Relaxed structures from a DFT study of Rh on Ge's site in Ge (Fd-3m); at the measured lattice

They can include metastable forms, forms that only their symmetry keeps from distorting, and reference structures, such as a clean host or a free molecule. Many lattices were held, and may come from another functional. Learned potentials proposed many of the starting structures, and made any amorphous part.

A supercell with the defect (215 Ge and 1 Rh atoms, charge -1), relaxed in r2SCAN:
216
Lattice="-16.9712 0.0001 0 -0.0001 16.9732 0 0 0 -16.9735" pbc="T T T"
Ge -16.415 11.892 -16.434
Ge -16.263 0.702 -16.277
Ge -10.61 0.686 -16.271
Ge -4.95 0.703 -16.271
Ge -13.423 3.528 -16.263
Ge -7.792 3.526 -16.265
Ge -2.121 3.537 -16.262
Ge -10.606 6.374 -16.267
Ge -4.949 6.356 -16.257
Ge -13.456 9.191 -16.262
Ge -7.758 9.194 -16.266
Ge -10.615 12.015 -16.275
Ge -4.882 11.995 -16.281
Ge -13.463 14.827 -16.285
Ge -7.761 14.834 -16.27
Ge -2.12 14.844 -16.28
Ge -16.261 6.363 -16.243
Ge -1.987 9.106 -16.174
Ge -12.013 2.106 -14.855
Ge -6.374 2.11 -14.855
Ge -0.702 2.118 -14.858
Ge -14.838 4.939 -14.851
Ge -9.2 4.948 -14.852
Ge -12.026 7.784 -14.856
Ge -3.497 10.542 -14.859
Ge -14.921 10.609 -14.912
Ge -9.184 10.609 -14.864
Ge -12.037 13.429 -14.865
Ge -6.324 13.413 -14.875
Ge -0.716 13.384 -14.906
Ge -9.187 16.248 -14.861
Ge -14.854 16.253 -14.864
Ge -3.53 16.26 -14.866
Ge -3.543 4.936 -14.84
Ge -6.359 7.77 -14.841
Ge -0.71 7.669 -14.739
Ge -13.474 12.006 -13.473
Ge -2.129 12.005 -13.451
Ge -16.273 14.816 -13.473
Ge -10.614 14.838 -13.452
Ge -13.437 0.692 -13.447
Ge -7.786 0.692 -13.442
Ge -2.121 0.699 -13.447
Ge -16.263 3.528 -13.433
Ge -10.611 3.528 -13.435
Ge -4.96 3.52 -13.435
Ge -2.139 6.293 -13.364
Ge -13.433 6.362 -13.433
Ge -7.786 6.36 -13.433
Ge -16.26 9.171 -13.434
Ge -10.606 9.195 -13.446
Ge -4.951 9.185 -13.426
Ge -7.762 12.017 -13.45
Ge -4.941 14.842 -13.447
Ge -14.845 2.111 -12.031
Ge -9.191 2.116 -12.025
Ge -3.535 2.111 -12.024
Ge -12.022 4.946 -12.018
Ge -6.365 4.948 -12.02
Ge -0.704 4.911 -11.982
Ge -14.838 7.778 -12.01
Ge -9.2 7.779 -12.02
Ge -3.544 7.768 -12.007
Ge -12.034 10.606 -12.045
Ge -6.372 10.593 -12.019
Ge -0.706 10.598 -12.035
Ge -14.855 13.429 -12.039
Ge -9.188 13.43 -12.044
Ge -3.534 13.422 -12.033
Ge -0.709 16.246 -12.045
Ge -12.017 16.257 -12.036
Ge -6.363 16.254 -12.036
Ge -16.264 0.697 -10.622
Ge -10.613 0.703 -10.613
Ge -4.956 0.697 -10.616
Ge -13.444 3.533 -10.605
Ge -7.781 3.533 -10.605
Ge -2.125 3.517 -10.589
Ge -16.263 6.361 -10.599
Ge -10.61 6.363 -10.6
Ge -4.96 6.363 -10.592
Ge -13.423 9.191 -10.599
Ge -7.792 9.193 -10.598
Ge -2.122 9.19 -10.609
Ge -16.265 12.011 -10.618
Ge -10.61 12.02 -10.628
Ge -4.957 12.014 -10.615
Ge -13.435 14.844 -10.625
Ge -7.787 14.846 -10.623
Ge -2.122 14.84 -10.62
Ge -12.021 2.125 -9.196
Ge -6.358 2.123 -9.195
Ge -0.702 2.123 -9.196
Ge -14.845 4.959 -9.182
Ge -9.191 4.953 -9.187
Ge -3.535 4.951 -9.183
Ge -12.013 7.782 -9.177
Ge -6.374 7.782 -9.182
Ge -0.702 7.786 -9.19
Ge -14.841 10.611 -9.197
Ge -9.207 10.606 -9.188
Ge -3.534 10.611 -9.197
Ge -12.014 13.437 -9.212
Ge -6.373 13.434 -9.207
Ge -0.7 13.436 -9.205
Ge -14.843 16.266 -9.211
Ge -9.19 16.267 -9.204
Ge -3.533 16.265 -9.205
Ge -13.439 0.712 -7.783
Ge -7.781 0.712 -7.783
Ge -2.123 0.727 -7.799
Ge -16.265 3.549 -7.769
Ge -10.613 3.542 -7.775
Ge -4.956 3.544 -7.768
Ge -13.437 6.374 -7.764
Ge -7.786 6.37 -7.764
Ge -2.121 6.374 -7.771
Ge -16.263 9.205 -7.774
Ge -10.61 9.199 -7.758
Ge -4.951 9.198 -7.776
Ge -13.421 12.025 -7.789
Ge -7.781 12.024 -7.777
Ge -2.118 12.027 -7.784
Ge -16.258 14.857 -7.794
Ge -10.606 14.853 -7.788
Ge -4.961 14.852 -7.794
Ge -14.843 2.139 -6.364
Ge -9.19 2.132 -6.365
Ge -3.532 2.133 -6.363
Ge -12.018 4.964 -6.355
Ge -6.363 4.963 -6.353
Ge -14.854 7.792 -6.352
Ge -3.53 7.794 -6.36
Ge -6.351 10.615 -6.355
Ge -0.701 10.624 -6.36
Ge -14.834 13.444 -6.385
Ge -9.195 13.439 -6.365
Ge -3.539 13.448 -6.381
Ge -12.016 16.275 -6.373
Ge -6.364 16.272 -6.37
Ge -0.695 16.31 -6.409
Ge -0.708 4.973 -6.345
Ge -9.188 7.789 -6.346
Ge -12.031 10.61 -6.349
Ge -16.258 0.722 -4.955
Ge -10.606 0.716 -4.951
Ge -16.246 12.045 -4.963
Ge -13.429 14.857 -4.956
Ge -7.776 14.853 -4.952
Ge -2.137 14.931 -5.03
Ge -4.96 0.723 -4.95
Ge -2.122 3.547 -4.939
Ge -13.436 3.553 -4.943
Ge -7.786 3.551 -4.945
Ge -16.273 6.401 -4.915
Ge -10.614 6.38 -4.936
Ge -4.941 6.375 -4.941
Ge -13.463 9.213 -4.926
Ge -7.761 9.198 -4.933
Ge -2.12 9.208 -4.943
Ge -10.607 12.022 -4.943
Ge -4.927 12.027 -4.939
Ge -0.684 13.566 -3.665
Ge -12.014 2.14 -3.535
Ge -6.372 2.136 -3.532
Ge -0.7 2.133 -3.534
Ge -14.855 4.967 -3.528
Ge -9.188 4.971 -3.528
Ge -3.533 4.961 -3.521
Ge -12.037 7.794 -3.527
Ge -6.324 7.803 -3.511
Ge -0.716 7.836 -3.483
Ge -14.902 10.605 -3.497
Ge -9.186 10.612 -3.527
Ge -3.464 10.654 -3.503
Ge -12.025 13.435 -3.534
Ge -6.351 13.441 -3.54
Ge -14.834 16.286 -3.542
Ge -9.195 16.266 -3.537
Ge -3.539 16.281 -3.547
Ge -1.905 12.11 -2.212
Ge -13.422 0.717 -2.124
Ge -7.781 0.705 -2.123
Ge -2.118 0.711 -2.125
Ge -16.265 3.547 -2.109
Ge -4.957 3.544 -2.112
Ge -10.61 3.556 -2.118
Ge -13.476 6.403 -2.104
Ge -7.762 6.378 -2.115
Ge -2.129 6.38 -2.103
Ge -10.615 9.203 -2.113
Ge -4.882 9.209 -2.094
Ge -13.457 12.028 -2.127
Ge -7.76 12.019 -2.118
Ge -10.607 14.844 -2.121
Ge -4.926 14.838 -2.125
Ge -16.247 14.864 -2.143
Ge -16.416 9.365 -1.991
Ge -3.461 13.401 -0.752
Ge -14.842 2.125 -0.709
Ge -9.206 2.115 -0.705
Ge -3.534 2.125 -0.709
Ge -6.371 4.948 -0.691
Ge -12.035 4.974 -0.705
Ge -0.706 4.964 -0.697
Ge -14.923 7.842 -0.706
Ge -9.184 7.792 -0.708
Ge -12.043 10.611 -0.71
Ge -6.335 10.609 -0.707
Rh -0.962 10.604 -0.701
Ge -14.903 13.397 -0.703
Ge -9.186 13.429 -0.711
Ge -12.032 16.251 -0.709
Ge -6.351 16.256 -0.714
Ge -0.701 16.261 -0.723
Ge -3.495 7.79 -0.64
